Relaxed structures from a DFT study of interstitial H in amorphous In-Zn oxide (In:Zn = 1:1)

They can include metastable forms and reference structures, such as a clean host or a free molecule. Learned potentials proposed many of the starting structures, and made any amorphous part.

A periodic cell (HIn36O90Zn36, charge +1), relaxed in HSE06:
163
Lattice="12.7562 0 0 0 12.7562 0 0 0 12.7562" pbc="T T T"
H 11.881 5.195 0.061
O 0.47 7.182 0.099
In 4.661 7.708 0.237
In 8.98 0.8 0.327
O 10.911 12.355 0.302
O 6.868 1.612 0.558
O 2.159 3.843 0.59
O 6.826 7.291 0.74
O 3.936 11.146 0.695
O 3.488 1.073 0.873
In 5.472 12.722 0.939
Zn 4.106 4.397 0.99
O 10.839 6.135 1.087
In 11.096 10.401 1.141
In 2.053 12.239 1.125
In 10.223 4.166 1.186
O 3.58 6.186 1.187
O 9.182 9.51 1.248
O 0.58 10.494 1.235
O 6.645 10.903 1.217
O 10.311 2.131 1.262
O 8.004 4.544 1.454
Zn 11.771 0.833 1.56
O 0.821 1.249 1.903
Zn 6.814 3.012 1.896
O 8.645 0.226 2.239
O 4.859 8.322 2.248
Zn 4.995 10.242 2.231
In 12.726 6.721 2.256
O 4.953 3.405 2.417
O 11.728 8.56 2.378
In 1.459 3.367 2.461
O 12.611 4.603 2.476
Zn 3.934 1.758 2.699
In 8.233 11.032 2.651
In 6.729 7.449 2.894
O 1.689 7.846 2.916
O 5.075 0.264 3.074
In 0.895 9.712 3.135
In 3.505 6.928 3.181
O 10.327 10.674 3.216
O 8.718 6.811 3.333
In 9.814 8.591 3.296
O 1.983 11.679 3.313
In 9.662 1.641 3.435
O 10.118 3.777 3.379
Zn 8.454 4.875 3.363
O 7.645 9.232 3.545
O 11.461 0.437 3.59
O 7.563 2.369 3.622
O 2.421 2.077 3.89
O 5.361 6.095 3.914
O 2.577 4.903 3.962
Zn 6.669 0.621 4.067
In 0.759 0.707 4.053
Zn 4.603 4.286 4.112
O 4.889 10.359 4.13
Zn 3.751 11.83 4.355
In 11.761 4.477 4.451
O 12.622 6.394 4.554
O 7.656 11.81 4.593
Zn 11.268 11.45 4.7
O 12.668 9.705 4.936
O 0.119 2.731 5.042
O 8.069 4.946 5.243
In 6.594 9.941 5.277
Zn 1.75 6.32 5.387
Zn 8.699 6.798 5.395
O 10.038 8.277 5.487
O 9.497 1.611 5.599
In 7.751 2.973 5.638
O 3.388 7.404 5.572
Zn 11.959 7.91 5.633
In 2.24 3.342 5.699
O 4.376 3.276 5.724
O 6.863 7.774 5.679
Zn 5.208 6.629 5.854
O 0.501 12.386 5.876
O 6.744 1.16 6.111
O 3.665 12.7 6.109
Zn 4.8 1.516 6.31
Zn 11.288 2.26 6.25
Zn 1.051 10.433 6.256
In 8.553 12.491 6.421
O 10.977 4.251 6.463
O 10.478 11.473 6.485
O 1.61 5.003 6.833
O 8.039 10.449 6.88
Zn 1.955 0.343 6.978
Zn 3.757 8.731 7.008
Zn 9.779 9.597 6.986
O 5.329 9.982 6.998
O 12.509 7.114 7.328
O 2.649 10.34 7.264
Zn 12.416 5.191 7.415
Zn 7.321 7.147 7.431
O 2.081 2.236 7.546
O 7.514 3.469 7.646
Zn 9.352 4.436 7.648
O 5.669 6.211 7.798
O 9.033 6.321 7.787
O 11.552 1.328 7.888
In 11.952 11.986 7.92
O 12.748 10.066 7.97
In 4.386 11.612 7.97
O 4.939 0.985 8.293
Zn 6.835 1.66 8.313
Zn 6.864 9.988 8.296
O 8.335 0.376 8.522
Zn 2.103 4.75 8.709
O 1.078 12.674 8.736
Zn 3.613 2.207 8.943
In 6.141 4.509 8.859
O 3.936 8.238 8.943
O 0.12 4.122 9.045
In 12.123 8.235 8.955
O 7.396 8.316 9.029
O 10.189 9.045 8.96
Zn 1.728 10.263 9.003
In 0.51 2.036 9.097
O 4.027 4.106 9.056
O 9.811 3.412 9.31
In 10.128 1.243 9.481
O 5.935 11.16 9.453
In 9.13 7.228 9.654
In 5.712 7.513 9.839
O 3.24 11.26 9.852
O 11.025 12.026 9.87
O 6.636 2.787 10.061
O 11.158 6.574 10.249
O 0.997 8.774 10.176
O 2.34 1.886 10.437
O 7.192 5.791 10.361
In 2.711 7.555 10.417
In 7.396 12.287 10.39
In 11.324 4.28 10.492
O 2.082 5.581 10.548
Zn 10.213 10.371 10.51
Zn 2.111 12.7 10.464
O 11.837 1.867 10.677
Zn 8.385 3.267 10.702
Zn 3.914 4.74 10.904
O 8.695 1.155 11.101
O 4.529 6.548 11.215
O 8.495 10.79 11.3
In 4.556 10.717 11.365
Zn 12.075 0.014 11.467
O 5.793 9.037 11.608
O 5.633 12.721 11.566
Zn 5.839 2.035 11.66
O 8.968 7.622 11.726
O 9.43 4.408 11.877
O 3.019 8.895 12.038
O 11.511 9.454 11.96
O 1.099 12.122 11.967
O 4.553 3.415 12.095
In 11.058 7.409 12.24
Zn 2.824 2.319 12.273
O 12.296 4.471 12.305
In 0.954 9.252 12.319
Zn 1.332 5.379 12.382
In 7.91 5.856 12.432
In 7.683 9.301 12.582

A periodic cell (HIn36O90Zn36, charge -1), relaxed in r2SCAN:
163
Lattice="12.7562 0 0 0 12.7562 0 0 0 12.7562" pbc="T T T"
O 0.455 7.224 0.04
In 8.978 0.916 0.272
In 8.343 6.007 0.263
In 4.761 7.641 0.306
O 10.899 12.32 0.261
O 6.829 1.606 0.549
O 2.092 3.839 0.568
O 3.895 11.109 0.72
O 3.442 1.042 0.835
O 6.925 7.423 0.891
In 5.446 12.696 0.925
Zn 4.089 4.365 0.98
In 10.807 4.2 1.092
O 10.344 6.287 1.096
In 11.091 10.366 1.105
In 2.013 12.235 1.101
O 10.414 2.149 1.152
O 3.597 6.149 1.197
O 9.2 9.48 1.231
O 0.538 10.553 1.238
O 6.606 10.871 1.202
Zn 11.778 0.782 1.504
O 7.571 4.688 1.678
O 0.808 1.282 1.878
Zn 6.726 2.996 1.885
O 8.665 0.22 2.151
In 0.165 6.876 2.169
Zn 4.953 10.175 2.219
O 4.85 3.312 2.407
O 4.867 8.253 2.352
O 11.771 8.569 2.421
In 1.451 3.466 2.502
O 12.574 4.805 2.451
O 1.882 8.069 2.549
In 8.236 11.03 2.594
Zn 3.812 1.701 2.677
O 5.012 0.252 3.058
In 0.959 9.789 3.131
O 10.121 3.693 3.209
In 3.414 6.863 3.231
In 6.712 7.41 3.152
O 10.314 10.654 3.199
Zn 8.503 4.839 3.324
In 9.805 8.553 3.265
O 1.982 11.741 3.324
In 9.64 1.614 3.364
O 11.443 0.41 3.544
O 8.75 6.782 3.51
O 7.689 9.256 3.543
O 7.511 2.301 3.589
O 2.386 2.073 3.936
O 2.558 4.822 3.855
O 5.251 5.998 3.986
Zn 6.591 0.595 4.061
In 0.718 0.742 4.051
Zn 4.568 4.187 4.092
O 4.843 10.383 4.114
Zn 3.74 11.874 4.351
In 11.531 4.451 4.506
O 7.65 11.826 4.543
O 0.46 7.01 4.555
Zn 11.232 11.465 4.662
H 12.751 6.169 4.752
O 12.698 9.914 4.912
O 0.039 2.735 5.027
In 6.572 9.978 5.232
O 8.292 4.832 5.255
Zn 9.188 6.55 5.517
O 6.644 7.821 5.519
O 10.14 8.298 5.512
O 9.489 1.568 5.554
In 7.724 2.902 5.591
O 3.359 7.543 5.636
In 2.178 3.439 5.679
Zn 12.044 8.205 5.667
O 4.34 3.336 5.798
Zn 5.085 6.596 5.849
O 0.471 12.478 5.922
O 6.673 1.109 6.087
O 3.634 12.741 6.109
Zn 1.724 6.787 6.173
Zn 1.114 10.581 6.237
Zn 4.764 1.56 6.319
Zn 11.261 2.188 6.252
In 8.528 12.478 6.396
O 10.463 11.462 6.458
O 10.917 4.148 6.629
O 8.032 10.422 6.847
O 1.603 5.032 6.932
Zn 1.938 0.428 6.98
Zn 9.769 9.594 6.998
O 5.341 10.083 6.982
Zn 3.861 8.806 7.057
Zn 7.319 7.165 7.177
O 12.695 7.126 7.254
O 2.661 10.362 7.273
Zn 12.366 5.137 7.438
O 2.024 2.295 7.56
O 7.452 3.412 7.586
O 9.052 6.338 7.583
Zn 9.246 4.39 7.654
O 5.645 6.231 7.671
O 11.463 1.313 7.925
O 12.743 10.037 7.909
In 11.906 11.969 7.925
In 4.366 11.666 7.99
O 4.901 1.015 8.317
Zn 6.863 9.993 8.283
Zn 6.815 1.645 8.38
O 8.279 0.341 8.48
In 6.012 4.478 8.67
O 1.049 12.673 8.726
Zn 2.026 4.703 8.812
In 12.114 8.205 8.934
O 7.383 8.264 8.855
O 10.172 8.999 8.904
Zn 3.551 2.206 8.964
O 3.973 8.215 8.954
Zn 1.714 10.237 8.984
In 0.436 2.014 9.107
O 0.077 4.107 9.086
O 3.95 4.106 9.067
O 9.678 3.446 9.358
In 10.001 1.269 9.512
O 5.893 11.1 9.463
In 9.057 7.134 9.581
In 5.775 7.438 9.804
O 3.209 11.242 9.848
O 10.967 11.98 9.856
O 6.574 2.834 10.028
O 7.298 5.68 10.001
O 11.136 6.538 10.095
O 1.023 8.743 10.129
O 2.273 1.864 10.45
In 7.359 12.203 10.413
In 11.243 4.199 10.539
In 2.754 7.533 10.462
Zn 10.21 10.287 10.504
Zn 2.085 12.679 10.452
Zn 8.136 3.849 10.617
O 2.089 5.564 10.604
O 11.762 1.831 10.7
Zn 3.933 4.715 10.94
O 8.594 1.025 11.064
O 4.602 6.499 11.225
O 8.47 10.663 11.231
In 4.513 10.637 11.38
Zn 12.022 12.694 11.425
Zn 5.872 2.022 11.627
O 8.971 7.601 11.645
O 5.795 8.961 11.586
O 5.571 12.689 11.554
O 11.512 9.393 11.905
O 1.057 11.96 11.891
O 9.349 4.4 11.992
O 3.04 8.909 12.038
O 4.518 3.35 12.1
In 11.127 7.246 12.149
Zn 2.775 2.317 12.275
O 12.143 4.643 12.288
Zn 1.179 5.312 12.344
In 0.956 9.367 12.254
In 7.688 9.239 12.578

A periodic cell (HIn36O90Zn36, charge -1), relaxed in HSE06:
163
Lattice="12.7562 0 0 0 12.7562 0 0 0 12.7562" pbc="T T T"
O 0.415 7.135 0.087
In 8.967 0.934 0.288
In 8.347 6.001 0.301
In 4.815 7.623 0.276
O 10.9 12.292 0.289
O 6.83 1.614 0.56
O 2.085 3.819 0.583
O 3.904 11.114 0.7
O 3.45 1.041 0.848
O 6.946 7.43 0.893
In 5.444 12.704 0.931
Zn 4.079 4.329 0.976
O 10.427 2.144 1.119
In 10.816 4.184 1.091
O 3.652 6.137 1.145
O 10.345 6.262 1.098
In 11.102 10.335 1.089
In 2.02 12.242 1.1
O 9.198 9.497 1.228
O 0.575 10.491 1.172
O 6.619 10.904 1.214
Zn 11.77 0.769 1.524
O 7.561 4.703 1.71
O 0.789 1.31 1.917
Zn 6.729 3.005 1.91
O 8.688 0.227 2.158
In 0.108 6.845 2.223
Zn 4.981 10.17 2.207
O 4.877 8.247 2.32
O 4.849 3.318 2.424
O 12.571 4.783 2.395
O 11.759 8.565 2.424
In 1.419 3.456 2.509
O 1.848 8.032 2.535
In 8.253 11.039 2.59
Zn 3.813 1.707 2.685
O 5.019 0.262 3.059
In 3.419 6.846 3.142
In 0.957 9.774 3.098
O 10.13 3.664 3.199
In 6.708 7.432 3.191
O 10.325 10.649 3.193
Zn 8.537 4.857 3.333
In 9.793 8.569 3.294
O 1.966 11.729 3.285
In 9.648 1.613 3.375
O 8.738 6.807 3.525
O 7.689 9.278 3.543
O 11.441 0.411 3.562
O 7.527 2.297 3.599
O 2.537 4.835 3.821
O 2.374 2.082 3.936
In 0.71 0.759 4.048
O 5.212 6.026 3.984
Zn 6.605 0.598 4.061
Zn 4.531 4.21 4.096
O 4.848 10.394 4.099
Zn 3.737 11.879 4.336
In 11.472 4.508 4.542
O 7.665 11.831 4.546
O 0.439 7.034 4.561
Zn 11.237 11.46 4.669
H 12.605 6.28 4.761
O 12.746 9.937 4.894
O 0.028 2.773 5.007
In 6.565 10.005 5.226
O 8.312 4.821 5.265
Zn 9.414 6.457 5.508
O 6.59 7.862 5.504
O 10.165 8.325 5.517
O 9.491 1.547 5.554
In 7.759 2.894 5.591
In 2.144 3.436 5.671
O 3.324 7.581 5.68
Zn 12.068 8.254 5.691
O 4.289 3.328 5.786
Zn 5.039 6.65 5.847
O 0.482 12.503 5.906
O 6.676 1.125 6.084
Zn 1.706 6.749 6.123
O 3.627 12.741 6.102
Zn 4.761 1.559 6.304
Zn 11.273 2.177 6.258
Zn 1.114 10.617 6.257
In 8.534 12.478 6.399
O 10.474 11.467 6.475
O 10.905 4.079 6.708
O 8.027 10.439 6.844
O 1.589 5.02 6.928
Zn 1.939 0.435 6.982
Zn 9.758 9.601 7.005
O 5.328 10.131 6.971
Zn 7.354 7.132 7.096
Zn 3.844 8.854 7.059
O 12.684 7.131 7.269
O 2.655 10.409 7.318
Zn 12.351 5.131 7.434
O 2.001 2.3 7.552
O 7.441 3.403 7.574
O 5.67 6.226 7.645
O 9.075 6.341 7.567
Zn 9.236 4.383 7.678
O 11.461 1.288 7.938
O 12.747 10.042 7.927
In 4.363 11.683 8.01
In 11.901 11.962 7.959
O 4.886 1.019 8.308
Zn 6.842 9.986 8.267
Zn 6.811 1.639 8.379
O 8.281 0.341 8.483
In 6.017 4.474 8.639
O 1.046 12.677 8.736
Zn 2.02 4.7 8.813
O 7.39 8.254 8.809
Zn 3.542 2.232 8.939
O 3.992 8.217 8.945
In 12.127 8.194 8.947
O 10.196 8.994 8.909
O 3.967 4.127 9.046
Zn 1.71 10.244 9.023
In 0.43 2.013 9.102
O 0.082 4.101 9.096
O 9.654 3.429 9.385
In 9.988 1.262 9.513
O 5.899 11.116 9.457
In 9.057 7.146 9.56
In 5.791 7.409 9.731
O 7.303 5.677 9.941
O 3.21 11.251 9.897
O 10.979 11.979 9.883
O 6.571 2.837 10.025
O 11.124 6.535 10.086
O 1.034 8.714 10.151
O 2.272 1.91 10.421
In 2.797 7.528 10.444
In 7.371 12.173 10.429
In 11.235 4.158 10.524
Zn 10.231 10.274 10.516
Zn 2.094 12.712 10.46
Zn 8.119 3.886 10.615
O 2.11 5.577 10.606
O 11.734 1.863 10.674
Zn 3.956 4.718 10.925
O 8.614 0.964 11.081
O 4.65 6.502 11.181
O 8.468 10.615 11.203
In 4.531 10.645 11.397
Zn 12 12.751 11.457
Zn 5.879 2.022 11.629
O 8.962 7.567 11.635
O 5.8 8.978 11.597
O 5.6 12.676 11.569
O 11.528 9.321 11.923
O 9.313 4.406 12.016
O 1.058 12.254 11.971
O 4.503 3.338 12.083
In 11.102 7.184 12.135
O 3.039 8.847 12.055
Zn 2.762 2.299 12.273
O 12.11 4.634 12.257
Zn 1.164 5.259 12.328
In 0.962 9.151 12.333
In 7.705 9.219 12.573

A periodic cell (HIn36O90Zn36, charge -1), relaxed in r2SCAN:
163
Lattice="12.7562 0 0 0 12.7562 0 0 0 12.7562" pbc="T T T"
O 0.418 7.136 0.158
In 8.958 0.919 0.281
In 8.361 5.989 0.28
In 4.704 7.643 0.289
O 10.889 12.327 0.276
O 6.827 1.637 0.547
O 2.132 3.809 0.588
O 3.91 11.105 0.683
O 3.461 1.041 0.848
O 6.89 7.411 0.83
In 5.451 12.716 0.907
Zn 4.089 4.372 0.981
In 10.834 4.139 1.09
O 10.415 6.239 1.122
In 11.088 10.369 1.074
In 2.023 12.225 1.078
O 10.389 2.12 1.215
O 3.563 6.152 1.224
O 9.175 9.505 1.208
O 0.622 10.483 1.162
O 6.61 10.889 1.165
Zn 11.785 0.762 1.531
O 7.554 4.725 1.712
O 0.815 1.257 1.914
Zn 6.721 3.024 1.885
O 8.616 0.25 2.169
Zn 4.99 10.2 2.212
In 12.655 6.773 2.285
O 4.797 8.277 2.314
O 11.724 8.644 2.324
O 4.842 3.319 2.421
O 12.588 4.617 2.401
In 1.49 3.379 2.506
In 8.222 11.045 2.58
Zn 3.846 1.679 2.697
O 5.039 0.222 3.049
In 6.697 7.411 3.004
O 1.615 7.835 3.037
In 0.932 9.77 3.097
In 3.408 6.85 3.249
O 10.279 10.7 3.181
O 10.136 3.744 3.258
Zn 8.528 4.866 3.348
In 9.794 8.597 3.269
O 1.997 11.7 3.287
In 9.643 1.645 3.366
O 8.719 6.821 3.41
O 7.623 9.257 3.494
O 11.443 0.44 3.564
O 7.511 2.327 3.581
O 2.547 4.797 3.909
O 5.303 6.008 3.924
Zn 6.618 0.597 4.044
O 2.419 2.02 3.964
In 0.74 0.691 4.069
Zn 4.578 4.2 4.105
O 4.867 10.356 4.113
O 12.032 6.489 4.321
Zn 3.733 11.824 4.349
In 11.658 4.497 4.447
O 7.647 11.809 4.55
Zn 11.245 11.463 4.664
O 12.616 9.927 4.838
O 0.092 2.799 5.003
In 6.6 9.95 5.241
O 8.231 4.894 5.265
Zn 11.975 8.061 5.406
O 9.474 1.588 5.545
Zn 8.854 6.762 5.468
O 10.053 8.363 5.5
In 7.71 2.937 5.576
O 3.505 7.491 5.585
O 6.86 7.775 5.576
In 2.18 3.439 5.692
O 4.351 3.342 5.806
Zn 5.243 6.582 5.793
O 0.42 12.478 5.921
O 6.669 1.127 6.066
O 3.637 12.709 6.093
Zn 11.272 2.201 6.186
Zn 1.878 6.762 6.166
Zn 4.749 1.539 6.294
Zn 0.987 10.105 6.378
In 8.522 12.49 6.389
O 10.923 4.168 6.461
O 10.445 11.482 6.457
O 0.629 8.049 6.763
Zn 1.921 0.353 6.948
O 1.48 5.072 6.929
O 8.022 10.442 6.88
Zn 9.773 9.615 7.005
O 5.34 10.035 6.974
Zn 3.842 8.774 7.068
O 2.638 10.336 7.321
Zn 7.282 7.188 7.36
O 2.028 2.279 7.516
Zn 12.285 5.04 7.506
O 7.452 3.424 7.571
Zn 9.261 4.442 7.561
O 9.021 6.358 7.608
O 5.615 6.228 7.662
H 11.7 6.53 7.789
O 11.454 1.388 7.896
In 11.918 12.06 7.869
In 4.337 11.632 7.973
O 12.701 10.174 8.125
O 4.89 0.995 8.293
Zn 6.794 1.654 8.347
Zn 6.846 9.983 8.296
O 8.265 0.363 8.473
In 6.005 4.484 8.657
In 12.221 8.12 8.65
O 1.062 12.732 8.733
Zn 2.002 4.679 8.817
Zn 3.545 2.204 8.913
O 10.257 8.929 8.869
O 3.931 4.116 9.037
O 4.022 8.201 8.969
O 7.414 8.305 8.98
In 0.44 2.008 9.117
O 0.091 4.071 9.106
Zn 1.69 10.244 9.064
O 9.68 3.501 9.302
In 9.983 1.311 9.486
O 5.868 11.109 9.458
In 9.129 7.124 9.597
O 10.945 12.035 9.828
In 5.802 7.438 9.888
O 3.181 11.246 9.884
O 6.575 2.842 10.001
O 7.273 5.686 10.007
O 0.994 8.606 10.082
O 11.096 6.442 10.228
O 2.303 1.915 10.432
In 2.763 7.485 10.415
Zn 10.27 10.28 10.397
In 7.385 12.197 10.382
Zn 2.091 12.723 10.458
Zn 8.142 3.878 10.577
In 11.228 4.211 10.556
O 2.077 5.527 10.627
O 11.717 1.864 10.68
Zn 3.915 4.679 10.927
O 8.595 1.029 11.068
O 8.5 10.625 11.142
O 4.586 6.468 11.242
In 4.532 10.666 11.367
Zn 11.98 12.744 11.413
O 5.605 12.704 11.54
Zn 5.9 2.035 11.609
O 5.771 8.971 11.595
O 8.958 7.585 11.678
O 11.524 9.382 11.9
O 1.029 12.193 11.931
O 9.326 4.361 12.018
O 3.001 8.841 12.032
O 4.545 3.356 12.107
In 11.111 7.261 12.167
Zn 2.803 2.302 12.269
O 12.193 4.469 12.305
In 0.921 9.176 12.259
Zn 1.166 5.272 12.392
In 7.697 9.246 12.533

A periodic cell (HIn36O90Zn36, charge -1), relaxed in HSE06:
163
Lattice="12.7562 0 0 0 12.7562 0 0 0 12.7562" pbc="T T T"
O 0.374 7.089 0.17
In 8.951 0.934 0.298
In 8.342 5.968 0.277
In 4.681 7.654 0.285
O 10.89 12.309 0.291
O 6.829 1.641 0.558
O 2.125 3.805 0.603
O 3.919 11.111 0.657
O 6.88 7.405 0.808
O 3.465 1.031 0.851
In 5.452 12.722 0.912
Zn 4.08 4.364 0.988
In 10.831 4.132 1.087
O 10.374 6.207 1.107
In 11.082 10.351 1.069
O 0.622 10.455 1.136
In 2.029 12.22 1.07
O 10.382 2.121 1.223
O 3.591 6.152 1.24
O 9.163 9.511 1.202
O 6.619 10.914 1.177
Zn 11.777 0.755 1.542
O 7.538 4.741 1.732
O 0.809 1.257 1.927
Zn 6.719 3.032 1.904
O 8.632 0.248 2.178
Zn 5.014 10.208 2.212
In 12.676 6.77 2.302
O 4.8 8.288 2.297
O 11.703 8.615 2.324
O 4.837 3.319 2.432
O 12.582 4.624 2.392
In 1.473 3.383 2.51
In 8.225 11.046 2.582
Zn 3.845 1.678 2.698
O 5.051 0.231 3.047
In 6.692 7.414 2.96
O 1.632 7.854 2.998
In 0.941 9.777 3.071
In 3.416 6.865 3.235
O 10.278 10.687 3.167
O 10.15 3.741 3.263
In 9.774 8.6 3.256
O 2.002 11.693 3.259
In 9.65 1.647 3.371
Zn 8.546 4.873 3.353
O 8.698 6.834 3.406
O 7.608 9.255 3.486
O 11.443 0.443 3.574
O 7.533 2.33 3.589
O 2.533 4.809 3.906
O 5.302 6.038 3.916
Zn 6.641 0.594 4.04
O 2.401 2.033 3.95
In 0.742 0.692 4.057
Zn 4.552 4.226 4.097
O 4.889 10.365 4.115
O 12.111 6.468 4.34
Zn 3.742 11.823 4.347
In 11.66 4.499 4.446
O 7.663 11.803 4.556
Zn 11.242 11.458 4.654
O 12.641 9.939 4.806
O 0.092 2.815 5.002
In 6.61 9.949 5.243
O 8.262 4.881 5.278
Zn 11.977 8.077 5.367
O 9.479 1.587 5.545
Zn 8.802 6.793 5.46
O 10.059 8.37 5.476
In 7.729 2.931 5.578
O 3.496 7.503 5.588
O 6.885 7.789 5.618
In 2.173 3.443 5.687
O 4.324 3.33 5.783
Zn 5.246 6.615 5.781
O 0.437 12.485 5.904
O 6.679 1.134 6.059
Zn 1.862 6.763 6.143
O 3.638 12.705 6.095
Zn 11.274 2.213 6.196
Zn 4.754 1.538 6.288
Zn 0.994 10.124 6.367
In 8.528 12.49 6.392
O 10.94 4.186 6.462
O 10.452 11.49 6.458
O 0.621 8.065 6.738
Zn 1.92 0.369 6.946
O 1.491 5.075 6.931
O 8.025 10.452 6.882
Zn 9.771 9.618 6.987
O 5.346 10.046 6.974
Zn 3.847 8.781 7.079
O 2.649 10.345 7.329
Zn 7.26 7.156 7.405
O 2.018 2.29 7.513
Zn 9.258 4.459 7.546
Zn 12.308 5.025 7.515
O 7.437 3.428 7.56
O 5.597 6.204 7.64
O 9.021 6.372 7.622
O 11.458 1.384 7.9
H 11.757 6.532 7.911
In 11.92 12.07 7.87
In 4.348 11.636 7.968
O 12.72 10.199 8.113
O 4.884 0.992 8.282
Zn 6.796 1.655 8.345
Zn 6.845 9.977 8.294
O 8.273 0.368 8.475
In 5.997 4.481 8.645
In 12.253 8.167 8.618
O 1.06 12.742 8.734
Zn 2.007 4.669 8.822
Zn 3.539 2.204 8.908
O 10.283 8.922 8.864
O 3.94 4.112 9.042
O 4.033 8.182 8.979
O 7.406 8.305 9.003
In 0.438 2.005 9.127
O 0.094 4.058 9.123
Zn 1.71 10.251 9.066
O 9.677 3.488 9.294
O 5.884 11.134 9.45
In 9.983 1.305 9.487
In 9.138 7.136 9.597
O 10.951 12.026 9.823
In 5.805 7.444 9.915
O 3.198 11.256 9.899
O 6.572 2.838 9.997
O 7.243 5.686 9.982
O 0.998 8.608 10.076
O 11.029 6.383 10.278
O 2.303 1.919 10.427
In 2.767 7.487 10.415
Zn 10.268 10.275 10.393
In 7.405 12.188 10.388
Zn 8.136 3.898 10.548
Zn 2.084 12.725 10.461
In 11.207 4.198 10.554
O 2.082 5.539 10.626
O 11.704 1.858 10.664
Zn 3.924 4.689 10.924
O 8.622 0.986 11.084
O 8.489 10.596 11.125
O 4.59 6.478 11.25
In 4.571 10.71 11.361
Zn 11.965 12.751 11.423
Zn 5.907 2.049 11.618
O 5.754 8.992 11.609
O 5.638 12.697 11.552
O 8.929 7.574 11.677
O 11.52 9.341 11.917
O 9.284 4.339 12.029
O 1.029 12.283 11.961
O 4.533 3.356 12.106
O 2.962 8.784 12.058
In 11.07 7.239 12.18
Zn 2.796 2.299 12.277
O 12.175 4.406 12.299
In 0.902 9.091 12.286
Zn 1.135 5.234 12.367
In 7.697 9.232 12.527

A periodic cell (HIn36O90Zn36, charge -1), relaxed in r2SCAN:
163
Lattice="12.7562 0 0 0 12.7562 0 0 0 12.7562" pbc="T T T"
In 4.809 7.634 0.235
In 8.968 0.918 0.277
In 8.389 6.022 0.314
O 0.469 7.169 0.268
O 10.883 12.235 0.266
O 6.851 1.675 0.544
O 2.095 3.834 0.552
O 3.95 11.156 0.652
In 5.463 0.015 0.874
O 3.444 1.085 0.869
O 6.937 7.427 0.853
In 10.804 4.11 1.02
Zn 4.005 4.493 1.04
O 10.455 2.09 1.149
In 11.171 10.274 1.142
O 6.667 10.96 1.128
In 2.045 12.206 1.096
O 10.449 6.222 1.159
O 3.481 6.303 1.22
O 9.211 9.494 1.216
O 0.634 10.452 1.249
Zn 11.72 0.632 1.567
O 7.585 4.698 1.688
O 0.759 1.169 1.861
Zn 6.693 3.039 1.903
O 8.655 0.263 2.165
O 4.911 8.391 2.218
Zn 5.059 10.304 2.183
In 1.381 3.153 2.371
O 4.817 3.406 2.428
O 12.533 4.5 2.407
In 12.461 6.66 2.393
O 11.726 8.559 2.431
In 8.27 11.057 2.562
Zn 3.88 1.734 2.722
O 5.075 0.27 3.021
In 3.272 7.403 3.142
In 1.344 9.607 3.114
O 10.09 3.675 3.231
In 6.642 7.461 3.178
O 10.315 10.663 3.188
Zn 8.529 4.876 3.331
In 9.746 8.571 3.291
O 2.043 11.743 3.3
In 9.648 1.612 3.392
O 8.636 6.82 3.431
O 7.644 9.312 3.507
O 11.441 0.373 3.588
O 7.505 2.333 3.589
O 2.394 4.441 3.819
H 1.916 5.345 3.825
O 4.952 6.203 3.938
O 1.338 6.705 3.872
O 2.391 1.877 3.95
In 0.732 0.58 4.069
Zn 6.632 0.606 4.052
Zn 4.514 4.344 4.088
O 4.887 10.416 4.084
Zn 3.764 11.894 4.339
In 11.638 4.333 4.432
O 11.358 6.37 4.387
O 7.705 11.855 4.537
Zn 11.289 11.316 4.677
O 0.025 9.712 4.823
O 0.065 2.664 5.043
In 6.597 10.027 5.238
O 8.317 4.891 5.275
Zn 9.469 6.506 5.412
Zn 11.955 8.003 5.399
O 6.569 7.861 5.477
O 10.044 8.435 5.515
O 9.501 1.601 5.568
In 7.738 2.947 5.572
In 2.175 3.251 5.69
O 4.339 3.329 5.721
O 3.27 7.676 5.748
Zn 1.638 6.729 5.907
Zn 4.972 6.735 5.862
O 0.48 12.343 5.94
O 6.712 1.138 6.083
O 3.685 12.751 6.103
Zn 1.082 10.384 6.231
Zn 4.807 1.57 6.287
Zn 11.273 2.175 6.26
In 8.563 12.504 6.393
O 10.987 4.17 6.514
O 10.49 11.468 6.461
O 1.639 4.992 6.814
O 8.027 10.483 6.871
Zn 1.97 0.264 7.001
Zn 7.413 7.1 7.021
Zn 9.756 9.619 7.031
O 5.342 10.134 6.98
O 12.696 7.106 7.063
Zn 3.827 8.902 7.109
O 2.637 10.47 7.317
Zn 12.426 5.129 7.362
O 2.057 2.182 7.55
O 9.15 6.358 7.531
O 7.499 3.435 7.572
Zn 9.304 4.422 7.591
O 5.698 6.243 7.611
O 11.503 1.313 7.928
O 0.012 10.022 7.936
In 11.927 11.956 7.926
In 4.406 11.71 8.011
O 4.954 1.049 8.304
Zn 6.858 9.974 8.282
Zn 6.861 1.676 8.372
O 8.321 0.374 8.484
In 6.043 4.504 8.633
Zn 2.064 4.742 8.743
O 7.439 8.24 8.753
In 12.166 8.163 8.823
O 1.058 12.641 8.771
Zn 3.587 2.217 8.939
O 10.232 8.994 8.906
O 0.143 4.095 9.005
O 3.968 4.128 9.029
O 4.044 8.272 8.968
Zn 1.705 10.286 9.041
In 0.488 1.991 9.1
O 9.73 3.485 9.314
In 10.039 1.289 9.512
In 9.107 7.148 9.541
O 5.923 11.109 9.474
In 5.84 7.432 9.738
O 7.356 5.699 9.946
O 3.236 11.271 9.878
O 11 11.993 9.872
O 6.612 2.889 10.012
O 11.207 6.52 10.021
O 1.04 8.691 10.116
O 2.33 1.896 10.433
In 2.809 7.535 10.419
In 7.412 12.21 10.4
In 11.327 4.21 10.464
Zn 10.293 10.264 10.524
Zn 2.123 12.708 10.497
Zn 8.188 3.91 10.584
O 2.099 5.577 10.593
O 11.792 1.883 10.69
Zn 3.933 4.713 10.916
O 8.638 1.036 11.065
O 4.655 6.489 11.171
O 8.508 10.625 11.161
In 4.578 10.652 11.357
O 5.622 0.016 11.509
O 5.846 8.964 11.54
Zn 12.02 12.721 11.459
Zn 5.912 2.108 11.619
O 9.061 7.541 11.647
O 11.564 9.306 11.917
O 1.059 12.113 11.943
O 9.37 4.407 12.008
O 3.065 8.873 12.036
In 11.211 7.134 12.126
O 4.555 3.437 12.153
O 12.139 4.759 12.23
Zn 2.86 2.336 12.255
In 0.976 9.201 12.316
Zn 1.225 5.378 12.423
In 7.738 9.233 12.546
